Relaxed structures from a DFT study of these cases:
- rutile TiO2 with 1 Ce for Ti in 8 formula units; stress-free
- anatase TiO2 with 1 Ce for Ti in 8 formula units; stress-free
- α-PbO2-type TiO2 with 1 Ce for Ti in 8 formula units; stress-free
- brookite TiO2 with 1 Ce for Ti in 8 formula units; stress-free

They can include metastable forms, forms that only their symmetry keeps from distorting, and reference structures, such as a clean host or a free molecule. Many lattices were held, and may come from another functional. Learned potentials proposed many of the starting structures, and made any amorphous part.

A crystal, started in the rutile structure (CeTi7O16), loosely relaxed in PBEsol with the lattice free:
{"group": "Cm", "cell": {"a": 13.861, "b": 6.498, "c": 6.742, "beta": 118.93}, "sites": [["Ce", "2a", 0.371, 0.5, 0.3588], ["O", "2a", 0.1178, 0, 0.2976], ["O", "2a", 0.1181, 0, 0.9143], ["O", "2a", 0.1228, 0.5, 0.422], ["O", "2a", 0.124, 0.5, 0.8082], ["O", "2a", 0.3671, 0, 0.1679], ["O", "2a", 0.3708, 0.5, 0.6808], ["O", "2a", 0.3713, 0.5, 0.0388], ["O", "2a", 0.3717, 0, 0.5451], ["O", "4b", 0.0168, 0.2029, 0.5059], ["O", "4b", 0.2249, 0.2961, 0.217], ["O", "4b", 0.2505, 0.1949, 0.7431], ["O", "4b", 0.4911, 0.1945, 0.9865], ["Ti", "2a", 0.0013, 0, 0.997], ["Ti", "2a", 0.0059, 0.5, 0.5266], ["Ti", "2a", 0.1117, 0.5, 0.1321], ["Ti", "2a", 0.1296, 0, 0.6484], ["Ti", "2a", 0.2448, 0, 0.2589], ["Ti", "2a", 0.2492, 0.5, 0.7356], ["Ti", "2a", 0.3704, 0, 0.9008]]}

A crystal, started in the rutile structure (CeTi7O16), relaxed in PBEsol with the lattice free:
{"group": "Cm", "cell": {"a": 13.883, "b": 6.488, "c": 6.82, "beta": 119.35}, "sites": [["Ce", "2a", 0.3748, 0.5, 0.3716], ["O", "2a", 0.1215, 0, 0.3059], ["O", "2a", 0.1237, 0, 0.9272], ["O", "2a", 0.1255, 0.5, 0.812], ["O", "2a", 0.1286, 0.5, 0.4382], ["O", "2a", 0.3734, 0.5, 0.6908], ["O", "2a", 0.3738, 0, 0.5451], ["O", "2a", 0.3775, 0.5, 0.0536], ["O", "2a", 0.3797, 0, 0.1806], ["O", "4b", 0.0212, 0.2034, 0.5181], ["O", "4b", 0.2287, 0.2973, 0.2193], ["O", "4b", 0.2555, 0.1943, 0.7564], ["O", "4b", 0.4951, 0.1946, 0.986], ["Ti", "2a", 0.0021, 0.5, 0.4861], ["Ti", "2a", 0.1157, 0.5, 0.0689], ["Ti", "2a", 0.1345, 0, 0.6728], ["Ti", "2a", 0.244, 0, 0.2697], ["Ti", "2a", 0.247, 0.5, 0.7236], ["Ti", "2a", 0.376, 0, 0.9016], ["Ti", "2a", 0.4985, 0.5, 0.0091]]}

A crystal, started in the rutile structure (CeTi7O16), relaxed in r2SCAN+rVV10 with the lattice free:
{"group": "Cm", "cell": {"a": 13.899, "b": 6.491, "c": 6.734, "beta": 118.92}, "sites": [["Ce", "2a", 0.3752, 0.5, 0.3796], ["O", "2a", 0.122, 0, 0.9335], ["O", "2a", 0.1232, 0, 0.32], ["O", "2a", 0.1269, 0.5, 0.4385], ["O", "2a", 0.1283, 0.5, 0.823], ["O", "2a", 0.3734, 0.5, 0.0562], ["O", "2a", 0.3738, 0, 0.195], ["O", "2a", 0.3776, 0.5, 0.7028], ["O", "2a", 0.3793, 0, 0.5778], ["O", "4b", 0.0214, 0.2047, 0.5245], ["O", "4b", 0.2292, 0.2958, 0.2363], ["O", "4b", 0.2554, 0.1946, 0.7559], ["O", "4b", 0.4955, 0.1948, 0.0038], ["Ti", "2a", 0.0003, 0, 0.9918], ["Ti", "2a", 0.0028, 0.5, 0.5217], ["Ti", "2a", 0.1166, 0.5, 0.1555], ["Ti", "2a", 0.1343, 0, 0.6019], ["Ti", "2a", 0.2451, 0, 0.2188], ["Ti", "2a", 0.2469, 0.5, 0.7679], ["Ti", "2a", 0.3759, 0, 0.8605]]}

A crystal, started in the rutile structure (1 Ce, 16 O and 7 Ti atoms), relaxed in LDA with the lattice free:
24
Lattice="4.5593 4.5586 0 4.6869 -4.6864 0.0006 -4.6234 0.0642 -6.0233" pbc="T T T"
Ti 0.134 -0.087 -5.993
Ti 4.561 -0.053 -6.001
O 1.376 1.346 -5.805
O -1.314 -1.345 -5.72
Ti 2.492 -2.514 -4.622
O 3.734 0.835 -4.551
O 0.932 -0.921 -4.486
O -0.879 0.889 -4.493
O 0.861 3.71 -4.538
Ti 2.142 2.4 -4.409
O 3.316 -1.416 -3.312
O 1.447 -3.281 -3.226
Ti 4.539 0.064 -3.052
Ti 0.057 -0.105 -3.048
O 1.388 1.37 -2.955
O 3.17 3.149 -2.941
O 3.855 -3.878 -1.493
Ce 2.455 -2.271 -1.504
O 5.503 -1.017 -1.483
O 0.845 -0.87 -1.516
O 3.719 0.764 -1.515
Ti 2.235 2.264 -1.503
O 1.409 1.348 -0.054
O 3.189 3.131 -0.067

A crystal, started in the columbite structure (CeTi7O16), relaxed in PBEsol with the lattice free:
{"group": "C2", "cell": {"a": 9.35, "b": 11.085, "c": 4.939, "beta": 91.35}, "sites": [["Ce", "2a", 0, 0.893, 0], ["O", "4c", 0.1091, 0.447, 0.3314], ["O", "4c", 0.1141, 0.5599, 0.8224], ["O", "4c", 0.115, 0.0642, 0.8309], ["O", "4c", 0.1263, 0.9465, 0.3646], ["O", "4c", 0.1287, 0.1909, 0.3371], ["O", "4c", 0.1297, 0.698, 0.298], ["O", "4c", 0.1327, 0.3117, 0.8408], ["O", "4c", 0.1589, 0.7954, 0.7921], ["Ti", "2a", 0, 0.4154, 0], ["Ti", "2b", 0, 0.0906, 0.5], ["Ti", "2b", 0, 0.6007, 0.5], ["Ti", "4c", 0.2332, 0.3409, 0.5106], ["Ti", "4c", 0.2468, 0.1602, 0.0151]]}

A crystal, started in the columbite structure (CeTi7O16), loosely relaxed in r2SCAN+rVV10 with the lattice free:
{"group": "C2", "cell": {"a": 9.35, "b": 11.084, "c": 4.948, "beta": 91.39}, "sites": [["Ce", "2a", 0, 0.8909, 0], ["O", "4c", 0.1092, 0.4475, 0.3311], ["O", "4c", 0.1147, 0.5597, 0.8218], ["O", "4c", 0.1155, 0.0637, 0.8308], ["O", "4c", 0.1268, 0.9468, 0.364], ["O", "4c", 0.1278, 0.1912, 0.3373], ["O", "4c", 0.1293, 0.6987, 0.2965], ["O", "4c", 0.1327, 0.3117, 0.8414], ["O", "4c", 0.1589, 0.795, 0.7895], ["Ti", "2a", 0, 0.4159, 0], ["Ti", "2b", 0, 0.09, 0.5], ["Ti", "2b", 0, 0.6011, 0.5], ["Ti", "4c", 0.2328, 0.3413, 0.511], ["Ti", "4c", 0.2457, 0.16, 0.0156]]}

A crystal, started in the columbite structure (CeTi7O16), loosely relaxed in LDA with the lattice free:
{"group": "C2", "cell": {"a": 9.286, "b": 10.935, "c": 4.904, "beta": 91.59}, "sites": [["Ce", "2a", 0, 0.8895, 0], ["O", "4c", 0.1088, 0.4484, 0.3329], ["O", "4c", 0.1139, 0.5592, 0.822], ["O", "4c", 0.1146, 0.0628, 0.8314], ["O", "4c", 0.1266, 0.9478, 0.3637], ["O", "4c", 0.1279, 0.1919, 0.3379], ["O", "4c", 0.1298, 0.6996, 0.2927], ["O", "4c", 0.1335, 0.3112, 0.8446], ["O", "4c", 0.1577, 0.794, 0.7846], ["Ti", "2a", 0, 0.4173, 0], ["Ti", "2b", 0, 0.0889, 0.5], ["Ti", "2b", 0, 0.6023, 0.5], ["Ti", "4c", 0.2324, 0.3406, 0.5137], ["Ti", "4c", 0.2448, 0.1603, 0.0172]]}

A crystal, started in the brookite structure (1 Ce, 16 O and 7 Ti atoms), relaxed in PBEsol with the lattice free:
24
Lattice="-0.0273 0.0693 5.1851 0.0228 5.5166 0.0736 -9.448 -0.0375 0.0481" pbc="T T T"
O -7.16 1.883 0.39
Ti -3.396 2.253 0.763
Ti -1.221 5.044 0.811
O -4.812 3.481 0.9
O -9.389 0.826 1.047
O -0.102 3.651 1.722
O -4.405 0.926 1.751
Ce -6.031 5.075 1.859
Ti -8.342 2.233 2.023
O -2.489 2.297 2.455
O -2.139 4.994 2.497
O -7.496 0.699 2.939
O -6.919 3.225 2.894
Ti -3.51 0.496 3.375
Ti -1.272 3.371 3.383
O -9.393 2.045 3.681
O -4.731 4.716 3.685
O -4.614 1.904 4.28
O -0.217 4.841 4.331
Ti -8.37 0.534 4.577
Ti -5.991 3.079 4.562
O -2.534 0.741 5.067
O -2.182 3.5 5.071
O -7.098 4.706 5.199

A crystal, started in the brookite structure (1 Ce, 16 O and 7 Ti atoms), loosely relaxed in r2SCAN+rVV10 with the lattice free:
24
Lattice="-0.0256 0.0714 5.1876 0.0221 5.5156 0.0759 -9.4579 -0.0364 0.0449" pbc="T T T"
O -7.161 1.87 0.388
Ti -3.4 2.262 0.769
Ti -1.227 5.049 0.815
O -4.813 3.483 0.901
O -9.4 0.832 1.045
O -0.097 3.657 1.725
O -4.403 0.933 1.754
Ce -6.037 5.091 1.843
Ti -8.35 2.238 2.019
O -2.486 2.289 2.462
O -2.148 4.985 2.499
O -7.504 0.7 2.94
O -6.923 3.225 2.89
Ti -3.514 0.495 3.383
Ti -1.273 3.371 3.388
O -9.399 2.049 3.682
O -4.737 4.713 3.692
O -4.621 1.899 4.287
O -0.219 4.842 4.335
Ti -8.381 0.535 4.571
Ti -5.996 3.083 4.553
O -2.528 0.751 5.066
O -2.186 3.509 5.075
O -7.117 4.692 5.201

A crystal, started in the brookite structure (1 Ce, 16 O and 7 Ti atoms), loosely relaxed in LDA with the lattice free:
24
Lattice="-0.0236 0.0757 5.1424 0.0113 5.4533 0.0807 -9.382 -0.0177 0.0409" pbc="T T T"
O -7.104 1.864 0.386
Ti -3.379 2.235 0.768
Ti -1.226 4.981 0.81
O -4.781 3.459 0.899
O -9.33 0.847 1.038
O -4.373 0.924 1.743
O -0.11 3.62 1.715
Ce -6.011 5.045 1.825
Ti -8.28 2.226 1.98
O -2.476 2.262 2.454
O -2.143 4.936 2.488
O -7.448 0.714 2.904
O -6.871 3.206 2.857
Ti -3.478 0.498 3.355
Ti -1.255 3.341 3.367
O -9.32 2.05 3.654
O -4.729 4.657 3.669
O -4.576 1.891 4.248
O -0.231 4.798 4.299
Ti -8.307 0.57 4.535
Ti -5.922 3.093 4.496
O -2.519 0.743 5.029
O -2.168 3.472 5.043
O -7.071 4.658 5.142
